Relaxed structures: MoSe2 on MgAl2Se4

In the stack, the two sheets are strained by up to about 3% to share a cell.

The stack (Al6Mg3Mo4Se20), relaxed in r2SCAN+rVV10:
33
Lattice="6.6596 0 0 -3.3298 5.7674 0 0 0 30.4405" pbc="T T F"
Se 0 0 6.993
Se 3.33 1.922 6.993
Se 0 3.845 6.993
Al 2.22 0 8.059
Al -1.11 1.922 8.059
Al 2.22 3.845 8.059
Se 2.22 0 10.342
Se -1.11 1.922 10.342
Se 2.22 3.845 10.342
Mg 0 0 11.795
Mg 3.329 1.922 11.795
Mg 0 3.844 11.795
Se 4.44 0 13.232
Se 1.109 1.922 13.231
Se -2.22 3.845 13.232
Al 1.109 1.922 15.512
Al -2.22 3.846 15.513
Al 1.11 5.767 15.512
Se 0.001 0.001 16.581
Se 3.327 1.921 16.567
Se 0 3.845 16.581
Se 0.311 2.09 20.125
Se 3.643 2.094 20.14
Se -1.356 4.978 20.125
Se 1.974 4.975 20.126
Mo 0.31 0.17 21.779
Mo 3.64 0.169 21.781
Mo -1.353 3.055 21.781
Mo 1.975 3.054 21.781
Se 0.311 2.092 23.431
Se 3.641 2.093 23.433
Se -1.355 4.977 23.431
Se 1.975 4.976 23.431
